Relaxed surfaces of In13Se21Bi2 (P-3)

Miller indices refer to the conventional cell with roughly a = 10.6 Å, c = 9.7 Å. A slab's termination, or an adsorbate's site, needn't be the most stable one. Unless it was free, the lattice is the bulk crystal's, which may come from another functional.

A (10-11) slab (6 Bi, 39 In and 63 Se atoms), relaxed in r2SCAN+rVV10 with the first 36 atoms held:
108
Lattice="10.5664 0 0 5.2832 13.3275 0 0 0 36.6884" pbc="T T F"
Se 9.763 0.212 15.332
Se 7.688 8.8 15.546
In 5.973 11.273 15.519
In 9.034 6.221 15.612
Se 10.566 4.048 15.874
Se 8.346 12.582 16.153
Se 11.379 7.944 16.379
In 2.223 5.4 16.481
In 9.822 10.343 16.461
Se 3.788 3.131 16.864
In 5.283 0.761 16.965
Se 12.061 11.719 17.066
In 13.627 9.45 17.449
In 6.028 4.507 17.469
Se 4.471 6.906 17.551
Se 7.503 2.268 17.777
Se 5.283 10.802 18.056
In 6.816 8.629 18.318
In 9.876 3.577 18.411
Se 8.162 6.051 18.384
Se 0.803 1.311 18.598
Se 9.028 10.041 19.036
In 3.001 2.678 19.405
Se 12.158 5.084 19.407
Bi 10.566 7.805 19.422
Se 4.558 0.491 19.66
Se 12.908 9.086 20.047
In 3.746 6.774 20.24
In 6.821 1.793 20.343
Se 5.283 4.284 20.291
Se 13.508 12.809 20.536
Se 6.009 8.076 20.923
Bi 10.566 0.762 21.161
Se 8.974 3.483 21.176
In 7.565 5.889 21.178
Se 6.822 11.853 21.547
Se 8.361 12.028 7.3
Bi 5.123 0.075 8.133
Se 8.454 1.476 8.194
Se 12.035 11.195 8.156
In 14.16 12.444 9.064
Se 5.233 10.446 9.162
In 10.156 2.648 9.694
In 7.609 11.492 9.748
Se 11.772 4.637 9.898
Se 1.493 0.87 9.959
Se 9.027 9.213 10.162
Se 5.301 3.322 10.412
In 8.993 5.852 10.455
In 11.272 10.539 10.712
Se 9.967 12.911 10.831
In 2.856 2.925 11.063
Se 12.88 8.504 11.06
In 6.725 1.578 11.675
In 4.544 9.846 11.729
Se 13.523 12.432 11.693
Se 6.094 7.595 11.929
Se 8.992 2.937 12.119
Bi 10.664 0.728 12.728
In 8.322 8.948 12.724
Se 6.911 11.374 12.68
Se 9.828 6.751 13.064
Se 2.393 2.126 13.547
In 12.103 8.092 13.598
Se 10.644 10.53 13.611
In 9.002 13.068 13.587
Se 2.939 5.783 13.877
Se 6.034 1.023 14.217
Bi 5.289 7.056 14.494
Se 14.307 9.797 14.493
In 12.878 12.172 14.552
Se 6.82 4.814 14.894
Se 9.782 7.211 22.005
Se 2.411 2.565 22.098
In 11.316 4.977 22.164
In 8.991 13.287 22.225
Se 10.499 11.149 22.721
Se 3.072 6.317 22.788
Se 6.034 1.685 22.987
In 4.507 4.071 23.072
In 12.809 12.407 23.103
Se 14.384 10.152 23.313
Se 6.807 5.366 23.711
In 5.414 7.756 23.766
Se 9.56 0.557 24.101
In 8.371 3.02 24.09
In 5.976 11.551 24.189
Se 7.496 9.399 24.542
Se 10.574 4.426 24.693
Se 2.674 0.138 24.862
In 9.943 10.294 25.237
In 1.564 2.514 25.483
Se 11.145 8.098 25.623
In 13.321 9.368 25.588
Se 3.869 3.823 25.71
Se 12.252 11.949 25.949
Bi 5.314 1.514 25.993
Se 4.42 7.507 26.206
Se 7.692 2.648 26.697
Se 5.382 11.492 26.874
In 9.072 0.341 27.301
In 6.687 8.803 27.384
In 7.61 12.922 27.524
Se 0.728 1.761 27.857
Se 9.191 10.776 27.908
Se 4.364 1.145 28.546
In 11.222 12.335 28.466
Se 13.395 12.844 29.594

A (2-1-11) slab (6 Bi, 39 In and 63 Se atoms), relaxed in r2SCAN+rVV10 with the first 36 atoms held:
108
Lattice="14.3364 0 0 2.6548 14.0885 0 0 0 28.1941" pbc="T T F"
Se 9.744 2.514 11.868
In 9.756 5.225 11.912
Se 9.823 8.145 12.109
In 9.89 11.065 12.305
Se 9.902 13.776 12.349
Se 7.131 5.336 12.53
In 6.941 8.025 12.609
Se 7.085 10.803 12.81
Se 4.387 2.585 12.995
Bi 7.256 13.941 13.048
Se 4.275 8.059 13.1
In 4.201 10.776 13.196
Se 4.14 13.77 13.494
In 1.73 2.58 13.578
Se 1.546 5.244 13.643
Se 15.851 10.934 13.907
In 15.72 13.63 13.893
Se 13.135 2.382 14.232
In 13.298 5.286 14.318
Se 13.082 8.061 14.273
In 13.097 10.86 14.428
In 10.242 2.345 14.538
Se 10.405 5.249 14.624
Se 13.113 13.659 14.582
Se 10.344 10.786 14.949
In 10.474 8.09 14.962
Se 7.657 2.387 15.213
In 7.474 5.051 15.278
Se 7.718 7.949 15.361
In 7.657 10.944 15.659
Bi 4.602 7.779 15.807
Se 7.583 13.661 15.756
Se 4.817 5.046 15.861
Se 4.773 10.917 16.046
In 4.917 13.694 16.247
Se 2.072 2.295 16.326
Se 6.32 11.642 6.97
Se 2.953 2.565 7.266
Se 3.341 8.063 7.395
In 5.554 13.992 7.522
Se 14.588 5.231 7.66
In 2.96 5.487 7.689
Se 2.876 14.011 7.653
Bi 15.14 8.447 8.046
In 14.73 2.561 8.088
Se 15.121 11.089 8.218
Se 12.004 2.595 8.438
Se 11.949 13.575 8.357
In 12.11 5.28 8.743
Se 11.814 8.628 8.746
In 12.67 11.234 8.976
Se 6.18 2.06 9.068
Se 9.485 5.634 9.158
In 6.653 4.915 9.548
In 9.298 8.334 9.502
In 6.297 10.911 9.455
Se 8.992 11.21 9.713
In 9.829 13.853 9.714
Se 6.691 8.252 9.782
In 3.242 13.278 10.146
In 3.863 2.522 10.239
Se 3.773 5.233 10.245
Se 5.874 13.93 10.224
Se 3.829 10.769 10.488
Se 1.047 2.74 10.75
Se 15.313 8.077 10.818
Bi 12.387 2.335 11.144
In 1.225 5.449 11.05
Se 15.213 13.67 11.219
Se 12.557 5.512 11.439
In 12.715 8.274 11.486
Se 12.521 10.944 11.673
Se 1.915 7.943 16.461
In 16.263 10.645 16.637
Se 16.265 13.651 16.751
In 13.816 2.385 16.995
Se 13.869 5.074 17.015
Se 13.636 10.785 17.205
In 13.466 13.472 17.306
Se 10.759 2.19 17.473
In 7.954 1.857 17.746
Bi 11.26 5.338 17.665
Se 11.094 8.066 17.664
Se 10.813 13.302 17.847
Se 8.001 5.488 18.171
In 5.396 4.85 18.44
Se 8.056 10.563 18.388
In 5.408 10.591 18.68
In 8.708 8.077 18.867
In 2.429 7.44 19.028
Se 5.304 13.241 18.999
Se 5.845 2.376 19.117
In 2.935 2.264 19.17
Se 4.972 8.121 19.186
In 2.688 13.488 19.303
Se 2.298 10.954 19.549
Se 14.051 1.939 19.796
Se 3.215 5.05 19.765
In 14.027 10.095 19.761
In 11.353 2.296 20.123
Se 13.93 13.617 20.124
Se 11.798 5.004 20.31
Se 14.629 7.713 20.352
Bi 11.327 13.105 20.529
In 9.155 5.053 20.716
Se 11.714 10.52 20.818
Se 9.043 2.556 21.29
Se 8.556 7.431 21.349

A (20-21) slab (6 Bi, 39 In and 63 Se atoms), relaxed in r2SCAN+rVV10 with the first 36 atoms held:
108
Lattice="10.5664 0 0 5.2832 21.4307 0 0 0 26.7915" pbc="T T F"
Se 1.592 0.96 11.434
Se 6.822 8.059 11.367
In 9.034 9.624 11.612
In 3.746 2.825 11.702
Se 11.379 11.5 11.806
Se 6.086 18.553 11.837
Se 6.009 4.275 11.947
In 8.284 20.103 12.179
In 13.627 13.264 12.355
Se 5.283 0.474 12.524
Se 10.566 7.64 12.535
Se 5.283 14.737 12.513
In 12.789 9.114 12.692
In 7.565 2.274 12.868
Se 9.841 18.103 13.1
Se 9.763 3.825 13.211
Se 4.471 10.878 13.242
In 12.104 19.552 13.346
In 6.816 12.754 13.436
Se 14.258 21.417 13.613
Se 9.028 14.319 13.68
Se 3.788 7.076 13.76
In 6.028 8.571 13.909
In 0.69 1.728 14.092
Se 13.508 17.415 14.247
Se 3.063 3.17 14.288
Se 8.162 10.323 14.299
Bi 5.283 18.827 14.444
In 5.283 4.854 14.592
Bi 10.566 12.313 14.741
Se 7.503 6.539 14.897
Se 12.908 13.724 14.938
Se 7.688 20.817 14.886
In 9.876 7.98 15.093
In 4.539 1.137 15.276
Se 6.778 2.633 15.424
Se 11.864 20.91 7.089
Se 7.037 13.681 7.418
Se 1.267 2.999 7.63
Se 6.201 9.763 7.598
Se 10.601 12.519 7.644
Se 11.193 16.547 7.705
In 8.821 0.178 7.803
Se 5.076 6.026 7.917
In 9.283 14.807 7.985
In 8.249 11.287 8.186
Se 5.686 20.381 8.283
In 3.255 4.402 8.586
In 2.235 0.847 8.804
Se 4.633 16.59 8.798
In 13.094 15.241 9.02
Se 9.826 9.253 9.06
Se 4.591 2.083 9.187
Se 9.228 5.749 9.319
In 11.937 10.846 9.285
Se 3.539 12.77 9.502
Se 9.024 19.804 9.561
In 11.322 21.177 9.689
In 6.743 5.714 9.827
In 5.893 14.576 9.81
Se 2.913 8.766 9.933
Bi 5.285 10.119 10.042
Se 8.299 1.426 10.11
Se 8.377 15.771 10.281
In 10.511 17.57 10.263
Bi 10.459 3.661 10.445
Se 12.817 19.162 10.73
Se 7.768 12.011 10.817
Se 2.301 4.995 10.969
In 15.168 20.632 10.978
In 9.833 13.753 11.284
Se 11.996 15.313 11.421
Se 6.86 16.777 15.466
Se 12.271 9.757 15.554
In 3.752 11.647 15.8
In 9.069 18.36 15.771
Se 6.051 12.976 16.125
Se 11.253 20.346 16.061
Se 11.344 6.002 16.159
In 3.079 7.409 16.469
In 8.358 0.484 16.61
Se 10.613 1.924 16.772
Se 5.323 9.129 16.755
In 13.051 17.536 16.818
Se 10.641 16.586 16.98
Se 4.524 5.342 17.234
In 7.596 10.972 17.243
Se 14.754 19.544 17.34
Se 9.823 12.568 17.423
In 6.892 21.379 17.406
In 6.772 6.765 17.451
Se 3.718 1.5 17.903
Se 9.081 8.722 17.944
In 11.3 10.362 17.994
In 6.18 17.189 17.996
Se 13.472 12.289 18.354
Se 14.449 16.098 18.541
Se 7.804 19.208 18.534
In 5.405 13.755 18.615
Se 8.198 5.036 18.739
Bi 10.479 6.278 18.718
Bi 10.735 21.026 18.76
Se 7.462 1.202 18.979
In 4.315 10.212 19.009
Se 2.367 8.522 19.211
Se 7.372 15.337 19.415
In 9.71 16.945 19.659
Se 6.418 11.477 19.785

A (3-2-11) slab (8 Bi, 52 In and 84 Se atoms), relaxed in r2SCAN+rVV10 with the first 51 atoms held:
144
Lattice="14.3364 0 0 5.133 20.062 0 0 0 27.6243" pbc="T T F"
Se 11.062 3.178 11.524
Se 14.467 16.569 11.532
In 8.18 2.761 11.824
In 11.882 15.928 11.751
Se 8.989 15.659 11.901
Se 5.514 2.294 11.98
Se 7.205 8.854 12.023
In 4.58 8.241 12.155
In 6.058 15.13 12.333
Se 14.321 1.208 12.425
Se 16.112 7.873 12.59
Se 17.738 14.593 12.56
In 11.713 0.559 12.66
In 13.228 7.526 12.761
Se 8.957 0.244 12.942
Se 10.542 6.809 12.886
Se 12.38 13.524 12.922
Bi 9.734 12.814 13.035
In 7.788 6.355 13.152
Bi 10.975 19.958 13.269
Se 5.034 5.902 13.419
Se 6.618 12.467 13.363
Se 8.329 19.248 13.383
In 2.348 5.184 13.543
In 3.862 12.151 13.645
Se 13.8 4.837 13.715
Se 17.307 18.18 13.745
Se 15.591 11.503 13.88
In 14.65 17.642 13.972
In 10.995 4.47 14.15
Se 8.371 3.856 14.281
Se 10.062 10.417 14.324
Se 11.719 17.113 14.404
In 7.396 9.95 14.48
In 8.826 16.844 14.554
Se 2.785 2.862 14.789
Se 4.513 9.533 14.781
Se 6.242 16.203 14.772
In 14.537 2.222 15.008
In 15.968 9.116 15.082
Se 11.644 1.953 15.158
Se 13.302 8.649 15.238
Se 14.993 15.21 15.28
In 12.368 14.596 15.412
In 8.713 1.424 15.59
Se 7.772 7.563 15.682
Se 6.056 0.886 15.817
Se 9.564 14.229 15.847
In 5.165 6.915 15.917
In 6.679 13.881 16.019
Se 3.993 13.164 16.143
In 13.525 5.337 7.137
Se 1.967 5.246 7.237
Se 12.309 10.894 7.309
Se 13.343 18.029 7.436
Se 16.195 9.286 7.568
Se 5.347 3.421 7.714
Se 10.254 4.093 7.723
Se 8.564 16.136 7.778
Se 6.325 10.525 7.871
In 14.617 11.145 8.222
Se 17.815 15.859 8.242
In 7.777 3.654 8.291
In 11.198 16.987 8.311
Se 13.74 2.623 8.623
In 4.195 9.438 8.632
In 5.989 16.152 8.728
Se 9.656 7.983 8.935
Se 3.132 0.079 9.082
In 11.206 2.086 9.093
Se 11.773 14.641 9.289
In 11.415 9.702 9.383
Se 8.093 1.249 9.503
In 5.297 1.511 9.46
Bi 1.94 6.423 9.512
In 9.188 14.28 9.561
In 0.323 0.172 9.678
Se 4.658 7.093 9.709
In 14.139 18.631 9.843
Bi 17.756 13.699 9.9
Se 6.451 13.774 9.914
Se 16.615 19.669 9.951
Se 15.016 12.863 10.08
In 10.46 5.893 10.233
Se 13.16 6.091 10.216
In 6.879 10.989 10.354
Se 9.52 11.713 10.411
Se 7.871 5.113 10.589
Se 11.128 18.33 10.611
In 8.419 18.297 10.935
Se 5.865 17.505 10.978
In 13.991 3.632 11.112
Se 2.284 4.124 11.07
Se 3.946 10.73 11.091
Se 12.848 9.903 11.548
In 15.485 10.487 11.463
Se 2.353 6.567 16.053
Se 5.844 19.816 16.073
Bi 17.485 19.255 16.278
Bi 13.696 6.232 16.455
Se 14.386 18.877 16.549
Se 12.731 12.212 16.693
In 15.573 12.767 16.666
Se 11.015 5.433 16.76
In 10.132 11.333 16.808
Se 7.318 11.297 17.006
Se 5.527 4.433 17.08
In 11.526 18.616 17.055
Se 8.99 17.755 17.261
In 2.944 3.614 17.4
In 4.462 10.817 17.393
Se 17.793 16.72 17.436
Se 14.336 3.445 17.536
Se 16.198 10.129 17.589
In 9.37 7.425 17.792
Se 12.381 16.049 17.83
In 15.159 16.269 17.85
Se 9.064 2.319 18.25
In 9.441 15.345 18.28
In 11.563 3.189 18.39
Se 5.011 8.027 18.447
In 2.295 7.512 18.569
Se 10.604 9.488 18.556
Se 6.833 14.795 18.603
In 0.785 0.382 18.656
In 12.738 13.652 18.905
Se 13.956 7.475 18.968
Se 12.527 0.68 19.078
Se 3.022 1.563 19.077
In 14.304 19.89 19.057
Se 15.305 13.901 19.198
Bi 5.877 5.598 19.494
Se 11.799 19.442 19.522
Bi 7.159 12.298 19.649
Se 8.469 5.951 19.678
In 17.841 18.11 19.685
In 14.301 4.988 19.789
Se 2.568 5.185 19.862
Se 4.651 11.678 19.865
Se 10.406 13.607 19.956
In 8.968 19.045 20.006
Se 15.303 17.774 20.261
Se 5.96 18.411 20.338
Se 12.117 4.174 20.725

A (13-40) slab (10 Bi, 65 In and 105 Se atoms), relaxed in r2SCAN+rVV10 with the first 80 atoms held:
180
Lattice="9.6894 0 0 0 38.0977 0 0 0 29.6421" pbc="T T F"
In 3.069 22.62 12.007
Se 8.036 22.563 11.979
In 6.62 32.684 12.225
In 3.069 18.602 12.341
Se 8.036 18.655 12.306
Se 1.653 32.631 12.26
Se 4.87 4.63 12.603
Se 1.653 28.723 12.588
In 6.62 28.666 12.56
Bi 2.882 14.653 12.706
Se 8.049 14.653 12.706
Se 4.82 0.761 12.875
Se 1.521 24.669 12.876
Se 8.168 10.722 13.005
In 6.649 24.761 12.974
In 3.04 10.684 13.134
Se 1.653 20.703 13.27
In 6.62 20.707 13.334
Se 4.82 34.641 13.281
Se 8.168 6.62 13.423
In 3.04 6.751 13.392
In 0 30.771 13.552
Se 4.845 30.771 13.552
In 6.649 16.694 13.712
Se 1.521 16.824 13.681
In 3.069 2.737 13.77
Se 8.036 2.742 13.834
Se 4.87 26.901 13.824
In 6.649 12.761 13.97
Se 1.521 12.723 14.099
In 3.04 36.781 14.131
Se 4.87 22.684 14.23
Se 8.168 36.874 14.228
Se 1.641 8.792 14.398
Bi 6.808 8.792 14.398
Se 4.82 18.814 14.501
Se 8.036 32.82 14.516
In 3.069 32.877 14.545
Se 1.653 4.79 14.798
In 6.62 4.843 14.763
Se 8.036 28.912 14.844
In 3.069 28.859 14.879
In 6.62 0.825 15.098
Se 1.653 0.882 15.126
Se 4.87 14.887 15.141
Bi 2.882 24.91 15.244
Se 8.049 24.91 15.244
Se 4.82 11.018 15.412
Se 1.521 34.926 15.414
Se 8.168 20.979 15.543
In 6.649 35.018 15.512
In 3.04 20.941 15.672
Se 4.82 6.8 15.819
Se 1.653 30.96 15.808
In 3.04 17.008 15.93
In 6.62 30.964 15.872
Se 8.168 16.877 15.961
In 0 2.931 16.09
Se 4.845 2.931 16.09
Se 1.521 27.081 16.219
In 3.069 12.995 16.308
In 6.649 26.951 16.25
Se 8.036 12.999 16.372
Se 4.87 37.159 16.362
In 6.649 23.018 16.508
Se 1.521 22.98 16.637
In 3.04 8.941 16.669
Se 8.168 9.033 16.766
Se 4.87 32.941 16.768
Se 1.641 19.049 16.936
Bi 6.808 19.049 16.936
Se 4.82 29.072 17.039
In 3.069 5.036 17.083
Se 8.036 4.979 17.054
Se 1.653 15.047 17.336
In 6.62 15.1 17.301
In 3.069 1.018 17.417
Se 8.036 1.071 17.382
In 6.62 11.082 17.635
Se 1.653 11.139 17.664
Se 7.733 36.469 7.011
Se 7.292 32.178 7.28
Se 7.883 28.215 7.805
Se 7.633 24.076 8.15
In 0.033 10.199 8.328
In 7.028 34.408 8.441
Se 4.473 10.216 8.518
Se 4.788 14.294 8.526
In 6.305 37.897 8.518
Se 7.681 20.218 8.581
Se 4.339 1.496 8.743
Se 8.076 16.359 8.725
In 6.725 30.254 8.888
Se 7.846 12.201 9.118
Bi 6.579 26.312 9.139
Se 4.842 35.759 9.234
Se 7.736 8.385 9.44
In 3.121 16.078 9.484
In 3.308 12.342 9.636
Se 6.904 4.423 9.662
Se 2.051 18.42 9.833
In 6.634 22.336 9.774
In 6.904 18.199 9.999
Bi 3.515 4.338 10.105
In 3.137 8.681 10.076
In 7.152 14.481 10.137
Se 4.697 32.311 10.09
Se 4.681 28.622 10.317
Se 8.053 0.525 10.422
Se 1.436 14.221 10.365
In 0.086 20.355 10.529
In 3.084 0.486 10.725
In 6.715 10.458 10.659
Se 4.569 24.454 10.729
Se 1.874 6.488 10.795
Se 1.518 10.532 10.908
Se 8.234 34.422 10.894
Se 4.767 20.795 11.008
In 3.332 34.473 11.011
In 7.005 6.564 11.091
Se 8.003 30.58 11.282
Se 1.716 2.674 11.375
Se 4.955 16.831 11.421
In 3.246 30.568 11.423
In 6.678 2.561 11.492
Se 7.987 26.584 11.552
Se 1.743 36.58 11.614
In 3.197 26.527 11.706
Bi 6.814 36.566 11.824
Se 4.867 12.196 11.88
Se 4.929 8.304 12.016
Se 4.857 25.434 17.543
Se 4.796 21.513 17.834
Bi 2.873 35.218 17.816
In 6.483 7.194 17.964
Se 7.916 35.221 18.035
Se 1.714 7.122 18.103
In 6.445 3.135 18.214
In 2.984 31.09 18.219
Se 8.026 31.118 18.214
Se 4.817 16.931 18.26
Se 1.686 3.129 18.36
In 2.771 26.969 18.549
Se 8.082 27.314 18.491
Se 4.868 12.969 18.569
In 6.345 37.324 18.634
Se 1.465 37.38 18.741
In 6.571 33.209 18.937
In 2.633 23.059 18.991
Se 7.851 23.28 18.992
Se 5.243 9.323 19.07
In 9.646 13.375 19.111
Se 8.501 19.263 19.063
Se 1.607 33.185 19.2
Se 4.984 5.069 19.326
Bi 6.434 29.198 19.356
In 2.108 19.19 19.493
Se 5.023 1.385 19.558
In 2.945 15.414 19.59
Se 7.652 15.209 19.826
In 3.064 11.335 19.868
In 6.759 21.141 19.87
Se 2.668 29.17 19.909
In 6.312 25.436 20.158
In 6.746 17.613 20.252
Se 2.271 25.198 20.296
Se 4.847 36.045 20.421
Bi 3.116 7.412 20.517
Se 1.911 21.357 20.714
In 2.961 3.48 20.754
Se 5.224 32.138 20.814
Se 2.025 13.457 21.048
Se 2.03 17.263 21.076
In 3.357 33.909 21.119
In 2.666 37.406 21.195
Se 2.001 9.615 21.476
Se 5.589 19.56 21.5
Se 1.811 5.519 21.845
Se 2.411 1.547 22.349
Se 1.938 35.352 22.619
